Relaxed surfaces of Al2InAs3 (Pmn21)

Miller indices refer to the conventional cell with roughly a = 4.1 Å, b = 37.1 Å, c = 5.8 Å. A slab's termination, or an adsorbate's site, needn't be the most stable one. Unless it was free, the lattice is the bulk crystal's, which may come from another functional.

A (010) slab (12 Al, 18 As and 6 In atoms), relaxed in r2SCAN+rVV10:
36
Lattice="4.0982 0 0 0 5.7705 0 0 0 49.2909" pbc="T T F"
As 2.049 3.965 6.877
In 0 5.313 7.634
In 2.049 2.907 9.311
As 0 1.334 9.484
As 2.049 4.168 11.651
In 0 5.758 11.726
Al 2.049 2.9 13.74
As 0 1.535 13.831
As 2.049 4.393 15.712
Al 0 0.026 15.759
As 0 1.507 17.726
Al 2.049 2.922 17.7
Al 0 0.037 19.701
As 2.049 4.39 19.685
As 0 1.507 21.68
Al 2.049 2.923 21.669
Al 0 0.038 23.659
As 2.049 4.391 23.651
As 0 1.506 25.64
Al 2.049 2.923 25.632
Al 0 0.038 27.622
As 2.049 4.392 27.611
As 0 1.505 29.606
Al 2.049 2.922 29.589
Al 0 0.036 31.591
As 2.049 4.392 31.565
Al 2.049 2.912 33.532
As 0 1.507 33.579
As 2.049 4.42 35.46
Al 0 0.015 35.551
As 0 1.282 37.64
In 2.049 2.873 37.565
As 2.049 4.219 39.807
In 0 0.022 39.98
In 2.049 2.428 41.657
As 0 1.079 42.413

A (010) slab with O added as an adsorbate (24 Al, 36 As, 12 In and 1 O atoms), relaxed in r2SCAN+rVV10 with the first 64 atoms held:
73
Lattice="4.0982 5.7705 0 -4.0982 5.7705 0 0 0 49.2909" pbc="T T F"
As -2.049 3.965 5.627
As 2.049 3.965 5.627
In 0 5.313 6.384
In 0 11.083 6.384
In -2.049 2.907 8.061
In 2.049 2.907 8.061
As 0 1.334 8.234
As 0 7.105 8.234
As -2.049 4.168 10.401
As 2.049 4.168 10.401
In 0 5.758 10.476
In 0 11.529 10.476
Al -2.049 2.9 12.49
Al 2.049 2.9 12.49
As 0 1.535 12.581
As 0 7.306 12.581
Al 0 0.026 14.509
As -2.049 4.393 14.462
As 2.049 4.393 14.462
Al 0 5.797 14.509
As 0 1.507 16.476
Al -2.049 2.922 16.45
Al 2.049 2.922 16.45
As 0 7.278 16.476
As -2.049 4.39 18.435
As 2.049 4.39 18.435
Al 0 0.037 18.451
Al 0 5.808 18.451
As 0 1.507 20.43
Al -2.049 2.923 20.419
Al 2.049 2.923 20.419
As 0 7.277 20.43
Al 0 0.038 22.409
As -2.049 4.391 22.401
As 2.049 4.391 22.401
Al 0 5.808 22.409
As 0 1.506 24.39
Al -2.049 2.923 24.382
Al 2.049 2.923 24.382
As 0 7.277 24.39
Al 0 0.038 26.372
As -2.049 4.392 26.361
As 2.049 4.392 26.361
Al 0 5.808 26.372
Al -2.049 2.922 28.339
Al 2.049 2.922 28.339
As 0 1.505 28.356
As 0 7.276 28.356
Al 0 0.036 30.341
As -2.049 4.392 30.315
As 2.049 4.392 30.315
Al 0 5.807 30.341
As 0 1.507 32.329
Al -2.049 2.912 32.282
Al 2.049 2.912 32.282
As 0 7.278 32.329
As -2.049 4.42 34.21
As 2.049 4.42 34.21
Al 0 0.015 34.301
Al 0 5.786 34.301
In -2.049 8.644 36.315
In 2.049 8.644 36.315
As 0 1.282 36.39
As 0 7.053 36.39
As 2.193 4.247 38.555
In 0.022 5.768 38.62
As -1.99 4.065 38.653
In -3.918 5.828 38.764
In 1.886 7.931 40.504
In 1.097 3.299 40.674
As 0.059 1.05 41.223
As -0.199 6.49 41.175
O 0.578 4.994 41.744

A (010) slab with O added as an adsorbate (24 Al, 36 As, 12 In and 1 O atoms), relaxed in r2SCAN+rVV10 with the first 64 atoms held:
73
Lattice="4.0982 5.7705 0 -4.0982 5.7705 0 0 0 49.2909" pbc="T T F"
As -2.049 3.965 5.627
As 2.049 3.965 5.627
In 0 5.313 6.384
In 0 11.083 6.384
In -2.049 2.907 8.061
In 2.049 2.907 8.061
As 0 1.334 8.234
As 0 7.105 8.234
As -2.049 4.168 10.401
As 2.049 4.168 10.401
In 0 5.758 10.476
In 0 11.529 10.476
Al -2.049 2.9 12.49
Al 2.049 2.9 12.49
As 0 1.535 12.581
As 0 7.306 12.581
Al 0 0.026 14.509
As -2.049 4.393 14.462
As 2.049 4.393 14.462
Al 0 5.797 14.509
As 0 1.507 16.476
Al -2.049 2.922 16.45
Al 2.049 2.922 16.45
As 0 7.278 16.476
As -2.049 4.39 18.435
As 2.049 4.39 18.435
Al 0 0.037 18.451
Al 0 5.808 18.451
As 0 1.507 20.43
Al -2.049 2.923 20.419
Al 2.049 2.923 20.419
As 0 7.277 20.43
Al 0 0.038 22.409
As -2.049 4.391 22.401
As 2.049 4.391 22.401
Al 0 5.808 22.409
As 0 1.506 24.39
Al -2.049 2.923 24.382
Al 2.049 2.923 24.382
As 0 7.277 24.39
Al 0 0.038 26.372
As -2.049 4.392 26.361
As 2.049 4.392 26.361
Al 0 5.808 26.372
Al -2.049 2.922 28.339
Al 2.049 2.922 28.339
As 0 1.505 28.356
As 0 7.276 28.356
Al 0 0.036 30.341
As -2.049 4.392 30.315
As 2.049 4.392 30.315
Al 0 5.807 30.341
As 0 1.507 32.329
Al -2.049 2.912 32.282
Al 2.049 2.912 32.282
As 0 7.278 32.329
As -2.049 4.42 34.21
As 2.049 4.42 34.21
Al 0 0.015 34.301
Al 0 5.786 34.301
In -2.049 8.644 36.315
In 2.049 8.644 36.315
As 0 1.282 36.39
As 0 7.053 36.39
As 2.112 4.358 38.478
As -2.16 4.135 38.602
In -0.097 5.689 38.69
In 0.079 0.206 38.816
In 1.831 8.019 40.389
In -1.778 8.499 40.404
As -0.224 6.66 41.152
As -0.138 1.161 41.376
O 0.678 2.727 41.62

A (010) slab with O added as an adsorbate (24 Al, 36 As, 12 In and 1 O atoms), relaxed in r2SCAN+rVV10 with the first 64 atoms held:
73
Lattice="4.0982 5.7705 0 -4.0982 5.7705 0 0 0 49.2909" pbc="T T F"
As -2.049 3.965 5.627
As 2.049 3.965 5.627
In 0 5.313 6.384
In 0 11.083 6.384
In -2.049 2.907 8.061
In 2.049 2.907 8.061
As 0 1.334 8.234
As 0 7.105 8.234
As -2.049 4.168 10.401
As 2.049 4.168 10.401
In 0 5.758 10.476
In 0 11.529 10.476
Al -2.049 2.9 12.49
Al 2.049 2.9 12.49
As 0 1.535 12.581
As 0 7.306 12.581
Al 0 0.026 14.509
As -2.049 4.393 14.462
As 2.049 4.393 14.462
Al 0 5.797 14.509
As 0 1.507 16.476
Al -2.049 2.922 16.45
Al 2.049 2.922 16.45
As 0 7.278 16.476
As -2.049 4.39 18.435
As 2.049 4.39 18.435
Al 0 0.037 18.451
Al 0 5.808 18.451
As 0 1.507 20.43
Al -2.049 2.923 20.419
Al 2.049 2.923 20.419
As 0 7.277 20.43
Al 0 0.038 22.409
As -2.049 4.391 22.401
As 2.049 4.391 22.401
Al 0 5.808 22.409
As 0 1.506 24.39
Al -2.049 2.923 24.382
Al 2.049 2.923 24.382
As 0 7.277 24.39
Al 0 0.038 26.372
As -2.049 4.392 26.361
As 2.049 4.392 26.361
Al 0 5.808 26.372
Al -2.049 2.922 28.339
Al 2.049 2.922 28.339
As 0 1.505 28.356
As 0 7.276 28.356
Al 0 0.036 30.341
As -2.049 4.392 30.315
As 2.049 4.392 30.315
Al 0 5.807 30.341
As 0 1.507 32.329
Al -2.049 2.912 32.282
Al 2.049 2.912 32.282
As 0 7.278 32.329
As -2.049 4.42 34.21
As 2.049 4.42 34.21
Al 0 0.015 34.301
Al 0 5.786 34.301
In -2.049 8.644 36.315
In 2.049 8.644 36.315
As 0 1.282 36.39
As 0 7.053 36.39
As -2.047 4.186 38.6
As 2.046 4.189 38.599
In 0.001 0.014 38.749
In -0.002 5.794 38.662
In -2.234 8.308 40.588
In 2.235 8.314 40.597
As 0.001 6.994 41.012
As 0 0.922 41.252
O -0.005 5.519 41.829

A (010) slab with O added as an adsorbate (24 Al, 36 As, 12 In and 1 O atoms), relaxed in r2SCAN+rVV10 with the first 64 atoms held:
73
Lattice="4.0982 5.7705 0 -4.0982 5.7705 0 0 0 49.2909" pbc="T T F"
As -2.049 3.965 5.627
As 2.049 3.965 5.627
In 0 5.313 6.384
In 0 11.083 6.384
In -2.049 2.907 8.061
In 2.049 2.907 8.061
As 0 1.334 8.234
As 0 7.105 8.234
As -2.049 4.168 10.401
As 2.049 4.168 10.401
In 0 5.758 10.476
In 0 11.529 10.476
Al -2.049 2.9 12.49
Al 2.049 2.9 12.49
As 0 1.535 12.581
As 0 7.306 12.581
Al 0 0.026 14.509
As -2.049 4.393 14.462
As 2.049 4.393 14.462
Al 0 5.797 14.509
As 0 1.507 16.476
Al -2.049 2.922 16.45
Al 2.049 2.922 16.45
As 0 7.278 16.476
As -2.049 4.39 18.435
As 2.049 4.39 18.435
Al 0 0.037 18.451
Al 0 5.808 18.451
As 0 1.507 20.43
Al -2.049 2.923 20.419
Al 2.049 2.923 20.419
As 0 7.277 20.43
Al 0 0.038 22.409
As -2.049 4.391 22.401
As 2.049 4.391 22.401
Al 0 5.808 22.409
As 0 1.506 24.39
Al -2.049 2.923 24.382
Al 2.049 2.923 24.382
As 0 7.277 24.39
Al 0 0.038 26.372
As -2.049 4.392 26.361
As 2.049 4.392 26.361
Al 0 5.808 26.372
Al -2.049 2.922 28.339
Al 2.049 2.922 28.339
As 0 1.505 28.356
As 0 7.276 28.356
Al 0 0.036 30.341
As -2.049 4.392 30.315
As 2.049 4.392 30.315
Al 0 5.807 30.341
As 0 1.507 32.329
Al -2.049 2.912 32.282
Al 2.049 2.912 32.282
As 0 7.278 32.329
As -2.049 4.42 34.21
As 2.049 4.42 34.21
Al 0 0.015 34.301
Al 0 5.786 34.301
In -2.049 8.644 36.315
In 2.049 8.644 36.315
As 0 1.282 36.39
As 0 7.053 36.39
As -2.051 4.428 38.464
As 2.031 3.863 38.721
In 0.202 5.735 38.685
In 3.882 5.716 38.664
In 2.058 8.424 40.255
As -0.389 0.854 41.199
As 0.429 6.62 41.233
In 2.144 3.408 41.473
O 2.075 5.73 41.582

A (010) slab (24 Al, 36 As and 12 In atoms), relaxed in r2SCAN+rVV10 with the first 64 atoms held:
72
Lattice="4.0982 5.7705 0 -4.0982 5.7705 0 0 0 49.2909" pbc="T T F"
As -2.049 3.965 5.627
As 2.049 3.965 5.627
In 0 5.313 6.384
In 0 11.083 6.384
In -2.049 2.907 8.061
In 2.049 2.907 8.061
As 0 1.334 8.234
As 0 7.105 8.234
As -2.049 4.168 10.401
As 2.049 4.168 10.401
In 0 5.758 10.476
In 0 11.529 10.476
Al -2.049 2.9 12.49
Al 2.049 2.9 12.49
As 0 1.535 12.581
As 0 7.306 12.581
Al 0 0.026 14.509
As -2.049 4.393 14.462
As 2.049 4.393 14.462
Al 0 5.797 14.509
As 0 1.507 16.476
Al -2.049 2.922 16.45
Al 2.049 2.922 16.45
As 0 7.278 16.476
As -2.049 4.39 18.435
As 2.049 4.39 18.435
Al 0 0.037 18.451
Al 0 5.808 18.451
As 0 1.507 20.43
Al -2.049 2.923 20.419
Al 2.049 2.923 20.419
As 0 7.277 20.43
Al 0 0.038 22.409
As -2.049 4.391 22.401
As 2.049 4.391 22.401
Al 0 5.808 22.409
As 0 1.506 24.39
Al -2.049 2.923 24.382
Al 2.049 2.923 24.382
As 0 7.277 24.39
Al 0 0.038 26.372
As -2.049 4.392 26.361
As 2.049 4.392 26.361
Al 0 5.808 26.372
Al -2.049 2.922 28.339
Al 2.049 2.922 28.339
As 0 1.505 28.356
As 0 7.276 28.356
Al 0 0.036 30.341
As -2.049 4.392 30.315
As 2.049 4.392 30.315
Al 0 5.807 30.341
As 0 1.507 32.329
Al -2.049 2.912 32.282
Al 2.049 2.912 32.282
As 0 7.278 32.329
As -2.049 4.42 34.21
As 2.049 4.42 34.21
Al 0 0.015 34.301
Al 0 5.786 34.301
In -2.049 8.644 36.315
In 2.049 8.644 36.315
As 0 1.282 36.39
As 0 7.053 36.39
As 2.189 4.272 38.529
In -0.058 5.662 38.563
As -2.116 4.007 38.688
In -3.946 5.895 38.783
In 1.969 7.776 40.509
In 1.019 3.783 40.81
As -0.052 6.285 41.148
As 0.267 1.316 41.208

A (010) slab with S added as an adsorbate (24 Al, 36 As, 12 In and 1 S atoms), relaxed in r2SCAN+rVV10 with the first 64 atoms held:
73
Lattice="4.0982 5.7705 0 -4.0982 5.7705 0 0 0 49.2909" pbc="T T F"
As -2.049 3.965 5.627
As 2.049 3.965 5.627
In 0 5.313 6.384
In 0 11.083 6.384
In -2.049 2.907 8.061
In 2.049 2.907 8.061
As 0 1.334 8.234
As 0 7.105 8.234
As -2.049 4.168 10.401
As 2.049 4.168 10.401
In 0 5.758 10.476
In 0 11.529 10.476
Al -2.049 2.9 12.49
Al 2.049 2.9 12.49
As 0 1.535 12.581
As 0 7.306 12.581
Al 0 0.026 14.509
As -2.049 4.393 14.462
As 2.049 4.393 14.462
Al 0 5.797 14.509
As 0 1.507 16.476
Al -2.049 2.922 16.45
Al 2.049 2.922 16.45
As 0 7.278 16.476
As -2.049 4.39 18.435
As 2.049 4.39 18.435
Al 0 0.037 18.451
Al 0 5.808 18.451
As 0 1.507 20.43
Al -2.049 2.923 20.419
Al 2.049 2.923 20.419
As 0 7.277 20.43
Al 0 0.038 22.409
As -2.049 4.391 22.401
As 2.049 4.391 22.401
Al 0 5.808 22.409
As 0 1.506 24.39
Al -2.049 2.923 24.382
Al 2.049 2.923 24.382
As 0 7.277 24.39
Al 0 0.038 26.372
As -2.049 4.392 26.361
As 2.049 4.392 26.361
Al 0 5.808 26.372
Al -2.049 2.922 28.339
Al 2.049 2.922 28.339
As 0 1.505 28.356
As 0 7.276 28.356
Al 0 0.036 30.341
As -2.049 4.392 30.315
As 2.049 4.392 30.315
Al 0 5.807 30.341
As 0 1.507 32.329
Al -2.049 2.912 32.282
Al 2.049 2.912 32.282
As 0 7.278 32.329
As -2.049 4.42 34.21
As 2.049 4.42 34.21
Al 0 0.015 34.301
Al 0 5.786 34.301
In -2.049 8.644 36.315
In 2.049 8.644 36.315
As 0 1.282 36.39
As 0 7.053 36.39
As -2.02 4.111 38.624
As 2.163 4.219 38.58
In 0.021 5.732 38.614
In -3.975 5.833 38.767
In 2.012 8.086 40.55
In 1.257 3.204 40.773
As -0.287 6.955 40.935
As 0.025 0.999 41.237
S 0.162 5.057 42.095

A (010) slab with S added as an adsorbate (24 Al, 36 As, 12 In and 1 S atoms), relaxed in r2SCAN+rVV10 with the first 64 atoms held:
73
Lattice="4.0982 5.7705 0 -4.0982 5.7705 0 0 0 49.2909" pbc="T T F"
As -2.049 3.965 5.627
As 2.049 3.965 5.627
In 0 5.313 6.384
In 0 11.083 6.384
In -2.049 2.907 8.061
In 2.049 2.907 8.061
As 0 1.334 8.234
As 0 7.105 8.234
As -2.049 4.168 10.401
As 2.049 4.168 10.401
In 0 5.758 10.476
In 0 11.529 10.476
Al -2.049 2.9 12.49
Al 2.049 2.9 12.49
As 0 1.535 12.581
As 0 7.306 12.581
Al 0 0.026 14.509
As -2.049 4.393 14.462
As 2.049 4.393 14.462
Al 0 5.797 14.509
As 0 1.507 16.476
Al -2.049 2.922 16.45
Al 2.049 2.922 16.45
As 0 7.278 16.476
As -2.049 4.39 18.435
As 2.049 4.39 18.435
Al 0 0.037 18.451
Al 0 5.808 18.451
As 0 1.507 20.43
Al -2.049 2.923 20.419
Al 2.049 2.923 20.419
As 0 7.277 20.43
Al 0 0.038 22.409
As -2.049 4.391 22.401
As 2.049 4.391 22.401
Al 0 5.808 22.409
As 0 1.506 24.39
Al -2.049 2.923 24.382
Al 2.049 2.923 24.382
As 0 7.277 24.39
Al 0 0.038 26.372
As -2.049 4.392 26.361
As 2.049 4.392 26.361
Al 0 5.808 26.372
Al -2.049 2.922 28.339
Al 2.049 2.922 28.339
As 0 1.505 28.356
As 0 7.276 28.356
Al 0 0.036 30.341
As -2.049 4.392 30.315
As 2.049 4.392 30.315
Al 0 5.807 30.341
As 0 1.507 32.329
Al -2.049 2.912 32.282
Al 2.049 2.912 32.282
As 0 7.278 32.329
As -2.049 4.42 34.21
As 2.049 4.42 34.21
Al 0 0.015 34.301
Al 0 5.786 34.301
In -2.049 8.644 36.315
In 2.049 8.644 36.315
As 0 1.282 36.39
As 0 7.053 36.39
As -2.033 4.173 38.575
As 2.031 4.213 38.563
In 0.021 0.033 38.673
In -0.017 5.804 38.783
In 2.01 8.219 40.514
In -2.085 8.3 40.53
As -0.07 6.857 41.243
As -0.099 0.729 41.25
S -0.005 2.981 41.991

A (010) slab (24 Al, 36 As and 12 In atoms), relaxed in r2SCAN+rVV10 with the first 64 atoms held:
72
Lattice="4.0982 5.7705 0 -4.0982 5.7705 0 0 0 49.2909" pbc="T T F"
As -2.049 3.965 5.627
As 2.049 3.965 5.627
In 0 5.313 6.384
In 0 11.083 6.384
In -2.049 2.907 8.061
In 2.049 2.907 8.061
As 0 1.334 8.234
As 0 7.105 8.234
As -2.049 4.168 10.401
As 2.049 4.168 10.401
In 0 5.758 10.476
In 0 11.529 10.476
Al -2.049 2.9 12.49
Al 2.049 2.9 12.49
As 0 1.535 12.581
As 0 7.306 12.581
Al 0 0.026 14.509
As -2.049 4.393 14.462
As 2.049 4.393 14.462
Al 0 5.797 14.509
As 0 1.507 16.476
Al -2.049 2.922 16.45
Al 2.049 2.922 16.45
As 0 7.278 16.476
As -2.049 4.39 18.435
As 2.049 4.39 18.435
Al 0 0.037 18.451
Al 0 5.808 18.451
As 0 1.507 20.43
Al -2.049 2.923 20.419
Al 2.049 2.923 20.419
As 0 7.277 20.43
Al 0 0.038 22.409
As -2.049 4.391 22.401
As 2.049 4.391 22.401
Al 0 5.808 22.409
As 0 1.506 24.39
Al -2.049 2.923 24.382
Al 2.049 2.923 24.382
As 0 7.277 24.39
Al 0 0.038 26.372
As -2.049 4.392 26.361
As 2.049 4.392 26.361
Al 0 5.808 26.372
Al -2.049 2.922 28.339
Al 2.049 2.922 28.339
As 0 1.505 28.356
As 0 7.276 28.356
Al 0 0.036 30.341
As -2.049 4.392 30.315
As 2.049 4.392 30.315
Al 0 5.807 30.341
As 0 1.507 32.329
Al -2.049 2.912 32.282
Al 2.049 2.912 32.282
As 0 7.278 32.329
As -2.049 4.42 34.21
As 2.049 4.42 34.21
Al 0 0.015 34.301
Al 0 5.786 34.301
In -2.049 8.644 36.315
In 2.049 8.644 36.315
As 0 1.282 36.39
As 0 7.053 36.39
As -2.047 4.219 38.557
As 2.056 4.221 38.557
In 0.006 0.025 38.73
In 0.004 5.791 38.728
In -2.04 8.2 40.406
In 2.058 8.197 40.406
As 0.009 1.082 41.165
As 0.008 6.85 41.163
